Relaxed structures: P-3m1 MgCl2(0001) on R-3m B6As(0001)

3 cells of MgCl2(0001) on 1 of B6As(0001), with [01-10] along [11-20]; the film is strained by −2.1% and −2.1% in the plane and +2.8% along its normal. The learned potential PET-MAD placed the film on the substrate, for up to three pairs of terminations. DFT then relaxed up to 6 Å on each side of the interface, with the rest of the substrate held and the rest of the film rigid, and the same atoms of each slab alone.

The interface (10 As, 60 B, 24 Cl and 12 Mg atoms), relaxed in r2SCAN+rVV10:
106
Lattice="6.13 0 0 -3.065 5.3088 0 0 0 56" pbc="T T F"
B 0 0.933 7.085
As 3.064 1.768 7.117
B -2.26 4.849 7.08
B 2.264 4.848 7.084
B 1.479 0.855 7.975
B 4.652 0.855 7.976
B 3.068 3.601 7.97
B -0.001 1.635 8.633
B -1.648 4.491 8.626
B 1.65 4.491 8.628
As 0.001 3.541 9.118
B 0.955 0.548 9.689
B 5.174 0.55 9.69
B 3.067 4.204 9.685
B 2.111 1.218 10.841
B 4.018 1.218 10.841
B 3.065 2.868 10.839
As 0 3.538 11.503
B 3.065 0.173 11.913
B 1.682 2.568 11.913
B 4.448 2.568 11.913
B 1.682 0.971 12.577
B 4.448 0.971 12.577
B 3.065 3.366 12.577
As 0 0 13.031
B 3.065 0.673 13.654
B 2.116 2.318 13.654
B 4.015 2.318 13.654
B -0.949 2.991 14.796
B 0.949 2.991 14.796
B 0 4.636 14.796
As 0 0 15.419
B 0 1.942 15.873
B -1.383 4.338 15.873
B 1.383 4.338 15.873
B -1.383 2.741 16.537
B 1.383 2.741 16.537
B 0 5.136 16.537
As 3.065 1.77 16.991
B 0 2.443 17.614
B -0.949 4.087 17.614
B 0.95 4.087 17.614
B 0 1.096 18.756
B -2.115 4.761 18.756
B 2.115 4.761 18.756
As 3.065 1.77 19.379
B 1.383 0.798 19.833
B 4.747 0.798 19.833
B 3.065 3.712 19.833
B 0 1.597 20.497
B -1.682 4.51 20.497
B 1.682 4.51 20.497
As 0 3.539 20.927
B 0.948 0.548 21.574
B 5.181 0.548 21.574
B 3.065 4.213 21.574
B 2.117 1.222 22.721
B 4.013 1.222 22.721
B 3.064 2.864 22.721
As 0 3.539 23.296
B 3.065 0.136 23.782
B 1.65 2.586 23.782
B 4.479 2.587 23.782
B 1.596 0.921 24.435
B 4.533 0.922 24.435
B 3.064 3.465 24.435
As 0 0 25.244
B 3.064 0.855 25.339
B 2.273 2.226 25.339
B 3.856 2.227 25.339
Cl -1.027 1.784 28.438
Cl 2.015 3.531 28.437
Cl -1.018 5.292 28.437
Mg 3.055 1.766 29.827
Mg 3.055 5.305 29.809
Mg -0.01 3.536 29.856
Cl 4.085 0.004 31.227
Cl 1.014 1.755 31.227
Cl 4.066 3.539 31.226
Cl 3.058 1.768 34.344
Cl -0.007 3.538 34.344
Cl 3.058 5.307 34.344
Mg 1.015 1.769 35.741
Mg 4.08 3.538 35.741
Mg 1.015 5.308 35.741
Cl 5.101 1.768 37.139
Cl 2.036 3.538 37.139
Cl -1.029 5.307 37.139
Cl 3.058 1.768 40.353
Cl -0.007 3.538 40.353
Cl 3.058 5.307 40.353
Mg 1.015 1.769 41.75
Mg 4.08 3.538 41.75
Mg 1.015 5.308 41.75
Cl 5.101 1.768 43.148
Cl 2.036 3.538 43.148
Cl -1.029 5.307 43.148
Cl 3.058 1.766 46.243
Cl -0.007 3.536 46.243
Cl 3.058 5.305 46.243
Mg 1.015 1.769 47.636
Mg 4.08 3.538 47.636
Mg 1.015 5.308 47.636
Cl 5.103 1.768 49.04
Cl 2.038 3.538 49.04
Cl -1.027 5.307 49.04

The strained slab of P-3m1 MgCl2(0001) alone (24 Cl and 12 Mg atoms), relaxed in r2SCAN+rVV10:
36
Lattice="6.13 0 0 -3.065 5.3088 0 0 0 34.56" pbc="T T F"
Cl 5.1 1.77 6.963
Cl 2.035 3.54 6.964
Cl -1.031 5.308 6.963
Mg 6.12 0.003 8.367
Mg 3.055 1.772 8.366
Mg -0.009 3.542 8.369
Cl 4.079 0.002 9.761
Cl 1.014 1.771 9.762
Cl 4.078 3.541 9.761
Cl 6.126 0.003 12.901
Cl 3.061 1.772 12.901
Cl -0.004 3.542 12.901
Mg 4.082 0.004 14.298
Mg 1.017 1.773 14.298
Mg 4.082 3.543 14.298
Cl 2.038 0.003 15.695
Cl 5.103 1.772 15.695
Cl 2.038 3.542 15.695
Cl 6.126 0.003 18.91
Cl 3.061 1.772 18.91
Cl -0.004 3.542 18.91
Mg 4.082 0.004 20.307
Mg 1.017 1.773 20.307
Mg 4.082 3.543 20.307
Cl 2.038 0.003 21.705
Cl 5.103 1.772 21.705
Cl 2.038 3.542 21.705
Cl 6.125 0.001 24.8
Cl 3.06 1.77 24.8
Cl -0.005 3.54 24.8
Mg 4.082 0.004 26.193
Mg 1.017 1.773 26.193
Mg 4.082 3.543 26.193
Cl 2.041 0.003 27.597
Cl 5.106 1.773 27.597
Cl 2.041 3.542 27.597
